Relaxed structures from a DFT study of interstitial Cu at the I2 stacking fault on (0001) in ZnO (P63mc)

They can include metastable forms and reference structures, such as a clean host or a free molecule. Learned potentials proposed many of the starting structures, and made any amorphous part.

A guest at one site (CuO120Zn120, charge +1), relaxed in r2SCAN:
241
Lattice="9.7068 -5.6042 0 0 11.2085 0 -1.6178 -0.934 26.0828" pbc="T T T"
Zn 3.224 0.014 -0.002
Zn 6.451 -0.038 0.047
Zn 1.555 2.827 0.007
Zn 8.113 2.839 0.048
Zn 3.183 5.646 0.007
Zn 6.454 5.608 -0.001
Zn 4.647 2.922 0.272
O 4.834 -2.79 1.956
O 8.071 -2.792 1.958
O -0.019 0.011 1.956
O 3.218 0.012 1.967
O 6.455 -0.014 2.014
O 1.593 2.814 1.973
O 8.093 2.824 2.015
O -0.018 5.615 1.96
O 3.213 5.62 1.974
O 6.452 5.614 1.968
O 1.6 8.417 1.957
O 4.79 2.839 2.16
Zn 6.453 -3.719 2.604
Zn 1.594 -0.927 2.604
Zn 4.826 -0.931 2.628
Zn 8.084 -0.932 2.626
Zn -0.027 1.874 2.609
Zn 6.467 1.871 2.608
Zn 1.597 4.683 2.617
Zn 8.074 4.693 2.629
Zn -0.004 7.476 2.626
Zn 3.217 7.493 2.609
Zn 3.161 1.848 2.683
Zn 4.834 4.745 2.683
O 6.459 -3.727 4.573
O 1.605 -0.928 4.572
O 4.835 -0.931 4.593
O 8.081 -0.93 4.591
O -0.015 1.875 4.577
O 3.206 1.866 4.634
O 6.462 1.874 4.587
O 1.604 4.678 4.584
O 4.841 4.697 4.635
O 8.078 4.685 4.594
O -0.006 7.477 4.591
O 3.223 7.482 4.577
Zn 4.842 -2.8 5.221
Zn 8.075 -2.797 5.22
Zn -0.006 0.009 5.221
Zn 3.219 -0.008 5.24
Zn 6.458 0.007 5.215
Zn 1.59 2.817 5.237
Zn 4.843 2.808 5.213
Zn 8.077 2.81 5.215
Zn -0.013 5.612 5.227
Zn 3.209 5.622 5.237
Zn 6.47 5.624 5.239
Zn 1.608 8.417 5.22
O 4.848 -2.799 7.191
O 8.082 -2.799 7.19
O -0.002 0.004 7.19
O 3.229 -0.001 7.205
O 6.464 0.002 7.188
O 1.607 2.808 7.203
O 4.848 2.804 7.19
O 8.084 2.806 7.188
O -0.007 5.608 7.195
O 3.225 5.611 7.203
O 6.469 5.611 7.205
O 1.614 8.412 7.19
Zn 6.465 -3.729 7.826
Zn 1.611 -0.932 7.828
Zn 4.851 -0.931 7.824
Zn 8.08 -0.93 7.818
Zn -0.01 1.87 7.824
Zn 3.231 1.872 7.819
Zn 6.465 1.871 7.816
Zn 1.608 4.675 7.828
Zn 4.847 4.671 7.816
Zn 8.088 4.671 7.819
Zn -0.006 7.478 7.816
Zn 3.23 7.48 7.824
O 6.471 -3.737 9.797
O 1.622 -0.934 9.799
O 4.856 -0.934 9.798
O 8.086 -0.932 9.792
O -0.002 1.869 9.795
O 3.238 1.867 9.795
O 6.472 1.867 9.792
O 1.615 4.67 9.799
O 4.855 4.665 9.792
O 8.095 4.669 9.792
O 0.003 7.474 9.79
O 3.239 7.47 9.796
Zn 4.854 -2.801 10.418
Zn 8.087 -2.799 10.415
Zn 0.004 0.002 10.416
Zn 3.24 0.001 10.425
Zn 6.471 0.002 10.424
Zn 1.62 2.8 10.414
Zn 4.856 2.799 10.422
Zn 8.09 2.801 10.412
Zn -0.003 5.607 10.413
Zn 3.238 5.599 10.412
Zn 6.474 5.599 10.41
Zn 1.621 8.405 10.416
O 4.861 -2.807 12.4
O 8.091 -2.803 12.397
O 0.015 0 12.397
O 3.249 -0.004 12.41
O 6.476 -0.002 12.409
O 1.627 2.796 12.396
O 4.863 2.792 12.407
O 8.097 2.798 12.395
O 0.002 5.603 12.396
O 3.244 5.59 12.395
O 6.483 5.593 12.394
O 1.633 8.401 12.398
Zn 8.099 -4.674 13.003
Zn 3.247 -1.872 13.024
Zn 6.475 -1.872 13.021
Zn 1.631 0.933 13.024
Zn 4.862 0.929 13.041
Zn 8.095 0.934 13.02
Zn 0.009 3.732 13.002
Zn 3.243 3.725 13.022
Zn 6.481 3.728 13.021
Zn 1.627 6.529 13.003
Zn 4.863 6.529 12.998
Zn 0.011 9.336 12.999
O 8.11 -4.677 14.988
O 3.256 -1.876 15.016
O 6.478 -1.878 15.012
O 1.642 0.934 15.013
O 4.871 0.924 15.036
O 8.101 0.933 15.011
O 0.019 3.725 14.986
O 3.248 3.714 15.012
O 6.488 3.722 15.013
O 1.634 6.522 14.988
O 4.87 6.526 14.982
O 0.018 9.332 14.983
Zn 6.487 -3.758 15.597
Zn 1.626 -0.94 15.599
Zn 4.868 -0.945 15.641
Zn 8.112 -0.947 15.585
Zn 0.014 1.863 15.61
Zn 6.488 1.86 15.64
Zn 1.63 4.659 15.61
Zn 4.863 4.665 15.598
Zn 8.114 4.665 15.596
Zn 0.027 7.469 15.597
Zn 3.253 7.452 15.596
Zn 3.254 1.857 15.651
O 6.493 -3.773 17.578
O 4.874 -0.951 17.649
O 8.128 -0.957 17.566
O 1.62 -0.941 17.581
O 0.02 1.861 17.592
O 6.496 1.858 17.648
O 1.634 4.656 17.592
O 4.86 4.671 17.58
O 8.125 4.666 17.576
O 3.257 7.443 17.576
O 0.043 7.471 17.578
O 3.273 1.846 17.656
Zn 8.116 -4.684 18.212
Zn 3.215 -1.904 18.156
Zn 6.529 -1.909 18.156
Zn 1.619 0.914 18.202
Zn 4.889 0.913 18.241
Zn 8.153 0.904 18.156
Zn 0.027 3.72 18.221
Zn 3.254 3.745 18.203
Zn 6.492 3.771 18.156
Zn 1.643 6.521 18.212
Zn 4.872 6.532 18.218
Zn 0.014 9.327 18.218
O 3.176 -1.924 20.142
O 6.558 -1.926 20.139
O 8.183 0.888 20.139
O 6.49 3.815 20.142
O 8.127 -4.68 20.191
O 1.623 0.909 20.193
O 0.033 3.717 20.203
O 3.26 3.744 20.193
O 1.645 6.51 20.191
O 4.872 6.545 20.2
O 0.003 9.321 20.2
O 4.926 0.892 20.33
Zn 4.863 -1.163 20.608
Zn 6.674 1.974 20.608
Zn 3.211 1.882 20.707
Zn 6.51 -3.777 20.831
Zn 1.614 -0.952 20.834
Zn 8.124 -0.955 20.824
Zn 0.015 1.862 20.837
Zn 1.631 4.66 20.837
Zn 4.867 4.683 20.834
Zn 8.123 4.683 20.843
Zn 3.242 7.436 20.843
Zn 0.055 7.458 20.831
Zn 5.195 0.737 22.424
O 4.885 -1.115 22.631
O 6.644 1.931 22.631
O 3.203 1.887 22.729
O 6.487 -3.77 22.804
O 1.625 -0.931 22.812
O 8.077 -0.927 22.802
O -0.01 1.876 22.817
O 1.606 4.674 22.817
O 4.854 4.662 22.812
O 8.098 4.663 22.815
O 0.037 7.476 22.804
O 3.246 7.468 22.815
Zn 3.245 -1.863 23.444
Zn 6.472 3.725 23.444
Zn 8.092 -4.689 23.461
Zn 6.498 -1.918 23.455
Zn 1.554 0.913 23.467
Zn 8.146 0.936 23.455
Zn -0.011 3.743 23.46
Zn 3.222 3.803 23.468
Zn 1.636 6.545 23.461
Zn 4.862 6.538 23.454
Zn 0.004 9.333 23.454
Cu 4.055 1.396 24.269
O 8.059 -4.663 25.43
O 3.223 -1.852 25.413
O 6.442 -1.858 25.417
O 8.065 0.955 25.418
O 6.451 3.74 25.414
O -0.035 3.756 25.431
O 4.832 6.538 25.426
O 1.597 6.561 25.43
O -0.011 9.36 25.426
O 1.577 0.968 25.46
O 3.186 3.755 25.46
O 4.789 0.972 25.843
Zn 3.22 -3.724 26.07
Zn 6.443 -3.731 26.074
Zn 8.053 -0.913 26.076
Zn 8.071 4.678 26.07
Zn -0.018 7.495 26.074

A guest at one site (CuO120Zn120, charge +1), relaxed in r2SCAN:
241
Lattice="9.7068 -5.6042 0 0 11.2085 0 -1.6178 -0.934 26.0828" pbc="T T T"
O 9.376 -5.346 1.769
Cu 1.471 0.296 1.762
O 7.996 -2.698 1.929
O 6.465 0.048 1.932
O 4.87 2.793 1.938
O 8.114 2.819 1.944
O 3.244 5.51 1.923
O -0.003 5.602 1.944
O 6.434 5.611 1.942
O 1.68 8.242 1.937
O 4.832 -2.801 1.952
O 3.286 -0.005 1.955
O 1.602 2.795 1.952
Zn 6.467 -3.743 2.574
Zn 4.956 -0.957 2.594
Zn 8.07 -0.864 2.595
Zn 6.493 1.898 2.588
Zn 3.279 1.953 2.646
Zn -0.133 2.053 2.647
Zn 4.872 4.641 2.593
Zn 1.601 4.673 2.585
Zn 8.059 4.677 2.574
Zn 3.332 7.309 2.579
Zn -0.016 7.45 2.592
Zn 2.089 9.717 3
O 8.117 4.676 4.543
O 6.473 -3.732 4.552
O 4.853 -0.932 4.557
O 8.086 -0.926 4.566
O -0.003 1.884 4.584
O 3.25 1.881 4.593
O 6.483 1.877 4.562
O 1.624 4.675 4.56
O 4.868 4.675 4.565
O 0.012 7.471 4.568
O 3.236 7.476 4.554
O 1.686 -0.992 4.751
Zn 4.862 -2.806 5.216
Zn 8.07 -2.789 5.228
Zn 0.014 0.007 5.196
Zn 6.479 0.014 5.217
Zn 1.621 2.815 5.226
Zn 4.882 2.819 5.231
Zn 8.101 2.812 5.209
Zn 0 5.594 5.214
Zn 3.248 5.591 5.215
Zn 6.493 5.609 5.199
Zn 3.302 0.046 5.293
Zn 1.611 8.288 5.352
O 4.86 -2.801 7.178
O 8.094 -2.8 7.186
O 0.015 0.001 7.166
O 3.258 0.011 7.235
O 6.477 0.002 7.179
O 1.627 2.807 7.187
O 4.865 2.806 7.189
O 8.099 2.804 7.175
O 0.006 5.604 7.179
O 3.247 5.606 7.178
O 6.486 5.605 7.166
O 1.626 8.382 7.273
Zn 6.48 -3.741 7.826
Zn 1.625 -0.928 7.836
Zn 4.876 -0.941 7.85
Zn 8.096 -0.933 7.829
Zn 0.008 1.866 7.822
Zn 3.246 1.889 7.85
Zn 6.482 1.871 7.829
Zn 1.626 4.676 7.83
Zn 4.871 4.677 7.825
Zn 8.104 4.674 7.819
Zn -0.02 7.457 7.862
Zn 3.269 7.458 7.864
O 6.477 -3.736 9.789
O 1.624 -0.932 9.801
O 4.865 -0.936 9.809
O 8.096 -0.933 9.792
O 0.005 1.868 9.787
O 3.242 1.874 9.809
O 6.479 1.87 9.793
O 1.624 4.672 9.794
O 4.862 4.673 9.789
O 8.096 4.672 9.785
O -0.001 7.47 9.818
O 3.25 7.469 9.819
Zn 8.095 -2.802 10.431
Zn 0.005 0.002 10.435
Zn 3.243 0.002 10.437
Zn 6.483 0.005 10.44
Zn 1.619 2.804 10.437
Zn 4.864 2.807 10.438
Zn 8.09 2.81 10.443
Zn 0.006 5.599 10.445
Zn 3.244 5.597 10.444
Zn 6.48 5.605 10.433
Zn 1.624 8.408 10.436
Zn 4.868 -2.803 10.451
O 4.859 -2.802 12.419
O 8.091 -2.802 12.403
O 0.001 0.002 12.406
O 3.239 0.001 12.41
O 6.477 0.004 12.411
O 1.618 2.802 12.408
O 4.858 2.804 12.409
O 8.09 2.807 12.412
O 0.003 5.603 12.414
O 3.238 5.601 12.414
O 6.473 5.606 12.405
O 1.621 8.408 12.41
Zn 8.091 -4.669 13.042
Zn 3.238 -1.867 13.044
Zn 6.477 -1.865 13.045
Zn 1.62 0.933 13.043
Zn 4.857 0.935 13.043
Zn 8.094 0.939 13.046
Zn 0.001 3.734 13.045
Zn 3.237 3.733 13.045
Zn 6.473 3.74 13.047
Zn 1.621 6.54 13.044
Zn 4.856 6.537 13.046
Zn 0.004 9.343 13.045
O 8.088 -4.67 15.018
O 3.234 -1.866 15.02
O 6.471 -1.866 15.02
O 1.616 0.934 15.019
O 4.853 0.935 15.019
O 8.089 0.938 15.021
O -0.001 3.735 15.02
O 3.234 3.736 15.02
O 6.47 3.739 15.022
O 1.616 6.54 15.02
O 4.852 6.539 15.022
O -0.001 9.343 15.02
Zn 6.471 -3.734 15.645
Zn 1.617 -0.933 15.649
Zn 4.852 -0.933 15.645
Zn 8.089 -0.931 15.644
Zn -0.001 1.868 15.648
Zn 3.233 1.867 15.644
Zn 6.47 1.87 15.646
Zn 1.616 4.672 15.644
Zn 4.851 4.67 15.647
Zn 8.089 4.672 15.65
Zn 0 7.476 15.648
Zn 3.234 7.475 15.645
O 6.468 -3.734 17.62
O 1.612 -0.934 17.625
O 4.846 -0.934 17.62
O 8.085 -0.932 17.618
O -0.004 1.869 17.623
O 3.229 1.868 17.619
O 6.466 1.869 17.622
O 1.613 4.673 17.618
O 4.848 4.67 17.622
O 8.086 4.671 17.626
O -0.003 7.477 17.624
O 3.229 7.476 17.62
Zn 8.084 -4.668 18.242
Zn 3.231 -1.867 18.246
Zn 6.467 -1.864 18.237
Zn 1.614 0.934 18.242
Zn 4.847 0.935 18.237
Zn 8.086 0.935 18.237
Zn -0.005 3.739 18.238
Zn 3.228 3.736 18.238
Zn 6.466 3.737 18.241
Zn 1.613 6.539 18.242
Zn 4.847 6.541 18.232
Zn -0.004 9.342 18.25
O 8.08 -4.667 20.224
O 3.227 -1.868 20.227
O 6.464 -1.86 20.215
O 1.613 0.932 20.222
O 4.843 0.935 20.215
O 8.085 0.934 20.216
O -0.008 3.742 20.216
O 3.222 3.735 20.216
O 6.461 3.736 20.223
O 1.61 6.539 20.221
O 4.842 6.542 20.21
O -0.007 9.343 20.233
Zn 6.456 -3.729 20.821
Zn 1.613 -0.932 20.844
Zn 4.847 -0.931 20.834
Zn 8.082 -0.931 20.836
Zn -0.003 1.874 20.821
Zn 3.23 1.87 20.835
Zn 6.464 1.861 20.823
Zn 1.609 4.672 20.838
Zn 4.838 4.675 20.819
Zn 8.078 4.673 20.833
Zn -0.007 7.469 20.836
Zn 3.227 7.471 20.837
O 6.444 -3.723 22.802
O 1.612 -0.932 22.836
O 4.844 -0.93 22.817
O 8.081 -0.931 22.819
O 0.001 1.878 22.804
O 3.229 1.87 22.819
O 6.464 1.852 22.805
O 1.605 4.673 22.821
O 4.828 4.679 22.799
O 8.067 4.676 22.825
O -0.01 7.468 22.821
O 3.224 7.468 22.821
Zn 8.075 -4.64 23.38
Zn 3.239 -1.876 23.418
Zn 6.463 -1.861 23.429
Zn 1.609 0.946 23.426
Zn 4.844 0.935 23.433
Zn 8.079 0.933 23.44
Zn -0.012 3.74 23.432
Zn 3.223 3.738 23.428
Zn 6.432 3.722 23.378
Zn 1.609 6.537 23.438
Zn 4.845 6.537 23.435
Zn -0.016 9.337 23.403
O 8.07 -4.617 25.36
O 3.247 -1.885 25.417
O 6.465 -1.851 25.412
O 1.606 0.934 25.424
O 4.841 0.936 25.419
O 8.086 0.942 25.43
O -0.015 3.736 25.418
O 3.219 3.73 25.411
O 6.399 3.704 25.362
O 1.611 6.537 25.427
O 4.849 6.533 25.422
O -0.034 9.347 25.406
Zn 7.975 4.701 25.846
Zn 1.64 -0.949 25.934
Zn 6.456 -3.717 26.032
Zn 4.855 -0.925 26.029
Zn 8.081 -0.93 26.039
Zn -0.018 1.875 26.03
Zn 3.229 1.871 26.034
Zn 6.461 1.862 26.036
Zn 1.605 4.659 26.019
Zn 4.826 4.667 26.043
Zn -0.005 7.481 26.03
Zn 3.233 7.456 26.039

A guest at one site (CuO120Zn120, charge +1), relaxed in r2SCAN:
241
Lattice="9.7068 -5.6042 0 0 11.2085 0 -1.6178 -0.934 26.0828" pbc="T T T"
Cu 2.419 2.34 0.795
O 8.115 -2.824 1.943
O 0.023 -0.005 1.939
O 0.032 5.592 1.944
O 3.251 5.587 1.94
O 4.877 -2.827 1.956
O 3.288 -0.02 1.986
O 6.508 -0.022 1.957
O 4.897 2.767 1.986
O 8.122 2.793 1.956
O 6.485 5.584 1.952
O 1.642 8.405 1.952
O 1.685 2.763 2.37
Zn 6.492 -3.76 2.6
Zn 4.909 -0.977 2.616
Zn 8.127 -0.956 2.602
Zn 1.638 -0.939 2.607
Zn 6.536 1.842 2.616
Zn 4.867 4.655 2.608
Zn 8.11 4.661 2.596
Zn 0.031 7.466 2.6
Zn 3.254 7.459 2.596
Zn -0.021 1.83 2.656
Zn 1.64 4.707 2.657
Zn 3.445 1.747 2.881
O 6.492 -3.748 4.566
O 4.879 -0.951 4.582
O 1.639 -0.945 4.577
O 8.11 -0.946 4.569
O -0.002 1.845 4.624
O 6.499 1.855 4.582
O 1.637 4.683 4.624
O 4.874 4.657 4.577
O 8.111 4.658 4.565
O 0.021 7.46 4.566
O 3.257 7.459 4.565
O 3.302 1.83 4.769
Zn 4.875 -2.825 5.218
Zn 8.096 -2.807 5.236
Zn 0.018 -0.024 5.238
Zn 6.495 -0.014 5.225
Zn 1.625 2.798 5.217
Zn 8.119 2.795 5.218
Zn 0.008 5.601 5.235
Zn 3.266 5.601 5.237
Zn 6.498 5.596 5.213
Zn 1.638 8.388 5.213
Zn 3.258 -0.076 5.292
Zn 4.931 2.821 5.292
O 4.87 -2.814 7.186
O 8.098 -2.808 7.2
O 0.014 -0.016 7.202
O 3.251 -0.029 7.244
O 6.488 -0.01 7.192
O 1.629 2.795 7.197
O 4.887 2.803 7.244
O 8.107 2.794 7.186
O 0.01 5.599 7.2
O 3.257 5.6 7.202
O 6.488 5.597 7.181
O 1.633 8.396 7.181
Zn 6.485 -3.748 7.83
Zn 1.621 -0.955 7.848
Zn 4.883 -0.953 7.845
Zn 8.104 -0.943 7.837
Zn 0.014 1.859 7.825
Zn 3.248 1.861 7.821
Zn 6.503 1.852 7.846
Zn 1.633 4.662 7.824
Zn 4.874 4.678 7.848
Zn 8.099 4.66 7.831
Zn 0.017 7.466 7.829
Zn 3.25 7.47 7.83
O 6.479 -3.742 9.8
O 1.621 -0.943 9.814
O 4.866 -0.942 9.811
O 8.097 -0.94 9.805
O 0.007 1.863 9.798
O 3.244 1.865 9.798
O 6.486 1.86 9.812
O 1.627 4.667 9.796
O 4.865 4.672 9.813
O 8.096 4.664 9.8
O 0.01 7.467 9.798
O 3.244 7.47 9.8
Zn 4.863 -2.81 10.435
Zn 8.098 -2.809 10.432
Zn 0.005 -0.002 10.434
Zn 3.243 -0.002 10.425
Zn 6.482 -0.007 10.44
Zn 1.626 2.797 10.425
Zn 4.862 2.797 10.425
Zn 8.103 2.799 10.435
Zn 0.01 5.598 10.428
Zn 3.242 5.601 10.43
Zn 6.485 5.602 10.438
Zn 1.626 8.398 10.437
O 4.854 -2.802 12.412
O 8.089 -2.803 12.412
O -0.001 0.001 12.412
O 3.233 0.002 12.406
O 6.47 -0.002 12.417
O 1.617 2.802 12.406
O 4.856 2.804 12.406
O 8.094 2.801 12.412
O 0.001 5.6 12.408
O 3.238 5.603 12.409
O 6.477 5.607 12.415
O 1.617 8.402 12.413
Zn 8.093 -4.668 13.043
Zn 3.234 -1.865 13.027
Zn 6.472 -1.87 13.038
Zn 1.617 0.936 13.035
Zn 4.85 0.936 13.026
Zn 8.091 0.931 13.03
Zn 0.001 3.733 13.037
Zn 3.235 3.734 13.03
Zn 6.475 3.736 13.029
Zn 1.618 6.533 13.031
Zn 4.855 6.538 13.03
Zn 0.002 9.343 13.037
O 8.087 -4.664 15.027
O 3.223 -1.86 15.01
O 6.467 -1.866 15.023
O 1.605 0.942 15.02
O 4.84 0.942 15.009
O 8.082 0.933 15.012
O -0.006 3.735 15.022
O 3.225 3.737 15.015
O 6.47 3.742 15.012
O 1.612 6.536 15.013
O 4.849 6.545 15.013
O -0.006 9.35 15.02
Zn 6.466 -3.735 15.637
Zn 1.612 -0.923 15.638
Zn 4.843 -0.927 15.617
Zn 8.086 -0.931 15.636
Zn 3.224 1.869 15.637
Zn 6.462 1.87 15.617
Zn 1.609 4.671 15.638
Zn 4.846 4.673 15.613
Zn 8.082 4.677 15.639
Zn -0.007 7.476 15.615
Zn 3.228 7.48 15.618
Zn -0.006 1.873 15.655
O 6.461 -3.736 17.623
O 1.607 -0.914 17.622
O 4.835 -0.923 17.596
O 8.084 -0.926 17.621
O -0.015 1.877 17.645
O 3.213 1.867 17.621
O 6.452 1.873 17.597
O 1.6 4.675 17.623
O 4.838 4.677 17.591
O 8.075 4.683 17.625
O -0.014 7.482 17.593
O 3.221 7.486 17.597
Zn 8.074 -4.664 18.249
Zn 3.226 -1.859 18.219
Zn 6.449 -1.855 18.193
Zn 4.841 0.938 18.219
Zn 8.075 0.954 18.206
Zn -0.013 3.746 18.249
Zn 3.23 3.741 18.207
Zn 6.448 3.739 18.205
Zn 4.828 6.54 18.206
Zn 1.604 6.556 18.204
Zn -0.007 9.343 18.207
Zn 1.602 0.943 18.259
O 3.221 -1.855 20.201
O 6.434 -1.846 20.174
O 4.835 0.94 20.201
O 8.069 0.969 20.187
O 3.236 3.741 20.189
O 6.438 3.739 20.185
O 4.813 6.538 20.187
O 1.599 6.566 20.185
O -0.004 9.338 20.189
O 8.066 -4.662 20.257
O 1.583 0.954 20.264
O -0.019 3.751 20.257
Zn 6.409 -3.707 20.764
Zn 1.602 -0.944 20.811
Zn 4.828 -0.92 20.83
Zn 8.033 -0.895 20.764
Zn -0.034 1.888 20.849
Zn 3.236 1.887 20.811
Zn 6.446 1.88 20.82
Zn 8.071 4.634 20.764
Zn 1.64 4.704 20.765
Zn 4.841 4.682 20.827
Zn -0.016 7.476 20.827
Zn 3.213 7.488 20.82
O 6.38 -3.692 22.747
O 8.005 -0.877 22.748
O 1.596 -0.943 22.802
O 4.822 -0.916 22.811
O 3.232 1.892 22.802
O 6.435 1.876 22.8
O 8.072 4.59 22.75
O 1.679 4.725 22.751
O 4.852 4.688 22.809
O -0.016 7.464 22.809
O 3.21 7.499 22.8
O -0.07 1.909 22.939
Zn 7.888 -4.777 23.216
Zn -0.008 3.963 23.216
Zn 1.645 0.918 23.315
Zn 3.225 -1.86 23.445
Zn 6.438 -1.849 23.432
Zn 4.841 0.939 23.445
Zn 8.052 0.973 23.44
Zn 3.242 3.753 23.443
Zn 4.801 6.551 23.44
Zn -0.011 9.326 23.443
Zn 6.439 3.722 23.452
Zn 1.614 6.573 23.452
Zn -0.339 2.063 25.033
O 7.919 -4.734 25.24
O -0.03 3.915 25.24
O 1.652 0.914 25.338
O 3.25 -1.874 25.426
O 6.486 -1.876 25.411
O 4.865 0.925 25.426
O 8.076 0.967 25.413
O 3.231 3.731 25.421
O 6.465 3.742 25.423
O 1.61 6.541 25.424
O 4.819 6.533 25.413
O 0.002 9.347 25.421
Zn 6.417 -3.739 26.064
Zn 1.634 -1.002 26.077
Zn -1.616 -0.925 26.053
Zn 4.867 -0.942 26.069
Zn 8.065 -0.886 26.064
Zn 3.302 1.888 26.077
Zn 6.471 1.886 26.07
Zn 1.611 4.664 26.053
Zn 4.851 4.676 26.063
Zn -0.006 7.471 26.063
Zn 3.22 7.464 26.07
